Relaxed structures: Fm-3m Al(100) on Pnma BeAl2O4(100)

6 cells of Al(100) on 2 of BeAl2O4(100), with [011] along [010]; the film is strained by +4.6% and −2.9% in the plane and −0.7% along its normal. The learned potential PET-MAD placed the film on the substrate, for up to three pairs of terminations. DFT then relaxed up to 6 Å on each side of the interface, with the rest of the substrate held and the rest of the film rigid, and the same atoms of each slab alone.

The interface (Al68Be16O64), relaxed in r2SCAN+rVV10:
148
Lattice="0 5.4603 0 -8.8292 0 0 0 0 43.2" pbc="T T F"
O -5.521 0.085 6.677
O -1.106 0.085 6.677
O -5.522 2.645 6.677
O -1.108 2.645 6.677
Al -6.339 4.096 6.692
Al -1.924 4.096 6.692
Be -6.275 1.365 7.247
Be -1.861 1.365 7.247
O -7.775 1.364 7.514
O -3.361 1.364 7.514
O -7.763 4.095 7.614
O -3.348 4.095 7.614
Al -8.785 0.066 8.224
Al -4.371 0.066 8.224
Al -8.785 2.663 8.224
Al -4.37 2.663 8.224
O -5.514 1.365 8.882
O -1.099 1.365 8.882
O -5.372 4.095 9.033
O -0.958 4.095 9.033
Be -6.912 4.094 9.256
Be -2.497 4.094 9.256
O -7.696 2.83 9.812
O -3.281 2.83 9.812
O -7.696 5.359 9.812
O -3.281 5.359 9.812
Al -6.632 1.364 10.361
Al -2.217 1.364 10.361
Al -4.44 4.095 10.805
Al -0.026 4.095 10.805
O -5.489 0.083 11.399
O -1.075 0.083 11.399
O -5.489 2.647 11.399
O -1.075 2.647 11.399
O -7.562 1.365 12.084
Be -4.706 1.365 12.06
O -3.148 1.365 12.084
Be -0.291 1.365 12.06
O -7.763 4.095 12.302
O -3.348 4.095 12.302
Al -6.622 0 12.931
Al -2.207 0 12.931
Al -6.622 2.73 12.931
Al -2.207 2.73 12.931
O -5.481 1.365 13.561
O -1.067 1.365 13.561
Be -8.538 4.095 13.802
O -5.681 4.095 13.779
Be -4.123 4.095 13.802
O -1.267 4.095 13.779
O -7.755 2.813 14.463
O -3.34 2.813 14.463
O -7.755 5.377 14.463
O -3.34 5.377 14.463
Al -8.807 1.365 15.064
Al -4.392 1.365 15.064
Al -6.6 4.095 15.487
Al -2.185 4.095 15.487
O -5.547 0.083 16.088
O -1.133 0.083 16.088
O -5.547 2.647 16.088
O -1.133 2.647 16.088
Be -6.331 1.365 16.749
Be -1.916 1.365 16.749
O -7.889 1.365 16.773
O -3.474 1.365 16.773
O -7.688 4.095 16.991
O -3.274 4.095 16.991
Al -4.415 0 17.62
Al 0 0 17.62
Al -4.415 2.73 17.62
Al 0 2.73 17.62
O -5.555 1.365 18.249
O -1.141 1.365 18.249
Be -6.913 4.095 18.491
O -5.355 4.095 18.467
Be -2.499 4.095 18.491
O -0.941 4.095 18.467
O -7.697 2.813 19.152
O -3.282 2.813 19.152
O -7.697 5.377 19.152
O -3.282 5.377 19.152
Al -6.641 1.367 19.766
Al -2.233 1.37 19.753
Al -4.446 4.091 20.18
Al -0.017 4.093 20.171
O -5.488 0.092 20.771
O -1.071 0.088 20.785
O -5.49 2.638 20.77
O -1.073 2.646 20.786
Be -4.716 1.366 21.438
Be -0.287 1.37 21.445
O -7.557 1.37 21.49
O -3.154 1.367 21.466
O -7.777 4.09 21.673
O -3.342 4.073 21.675
Al -2.216 2.731 22.317
Al -6.596 2.752 22.343
Al -6.601 5.448 22.334
Al -2.215 5.454 22.291
O -5.474 1.372 22.958
O -1.093 1.377 22.958
Be -8.563 4.104 23.107
O -5.669 4.103 23.092
Be -4.16 4.092 23.165
O -1.292 4.101 23.179
O -7.828 5.39 23.794
O -3.36 5.375 23.785
O -7.786 2.844 23.851
O -3.373 2.827 23.909
Al -4.345 1.328 24.447
Al -8.772 1.403 24.416
Al -2.294 4.131 24.912
Al -7.282 4.203 25.244
Al -5.935 0.616 26.566
Al -0.423 0.373 26.742
Al -0.538 3.097 26.695
Al -3.188 0.419 26.84
Al -7.611 1.789 28.487
Al -7.612 4.474 28.492
Al -4.732 4.48 28.534
Al -4.708 1.84 28.624
Al -1.801 1.781 28.679
Al -1.804 4.452 28.691
Al -6.191 0.403 30.505
Al -3.305 0.398 30.547
Al -0.274 0.402 30.484
Al -6.207 3.139 30.528
Al -0.25 3.137 30.539
Al -3.267 3.139 30.579
Al -7.671 1.768 32.552
Al -4.728 1.768 32.552
Al -1.785 1.768 32.552
Al -7.671 4.498 32.552
Al -4.728 4.498 32.552
Al -1.785 4.498 32.552
Al -6.2 0.399 34.55
Al -3.256 0.399 34.55
Al -0.314 0.399 34.55
Al -6.2 3.13 34.55
Al -3.256 3.13 34.55
Al -0.314 3.13 34.55
Al -7.672 1.765 36.568
Al -4.729 1.765 36.568
Al -1.786 1.765 36.568
Al -7.672 4.495 36.568
Al -4.729 4.495 36.568
Al -1.786 4.495 36.568

The strained slab of Fm-3m Al(100) alone (Al36), relaxed in r2SCAN+rVV10:
36
Lattice="0 5.4603 0 -8.8292 0 0 0 0 23.04" pbc="T T F"
Al -6.267 0.459 6.518
Al -3.324 0.459 6.518
Al -0.381 0.459 6.518
Al -6.267 3.189 6.518
Al -3.324 3.189 6.518
Al -0.381 3.189 6.518
Al -7.739 1.824 8.502
Al -4.796 1.824 8.502
Al -1.853 1.824 8.502
Al -7.739 4.554 8.502
Al -4.796 4.554 8.502
Al -1.853 4.554 8.502
Al -6.268 0.46 10.478
Al -3.324 0.46 10.478
Al -0.381 0.46 10.478
Al -6.268 3.19 10.478
Al -3.324 3.19 10.478
Al -0.381 3.19 10.478
Al -7.739 1.825 12.522
Al -4.796 1.825 12.522
Al -1.853 1.825 12.522
Al -7.739 4.555 12.522
Al -4.796 4.555 12.522
Al -1.853 4.555 12.522
Al -6.268 0.457 14.52
Al -3.325 0.457 14.52
Al -0.382 0.457 14.52
Al -6.268 3.187 14.52
Al -3.325 3.187 14.52
Al -0.382 3.187 14.52
Al -7.74 1.822 16.537
Al -4.797 1.822 16.537
Al -1.854 1.822 16.537
Al -7.74 4.553 16.537
Al -4.797 4.553 16.537
Al -1.854 4.553 16.537
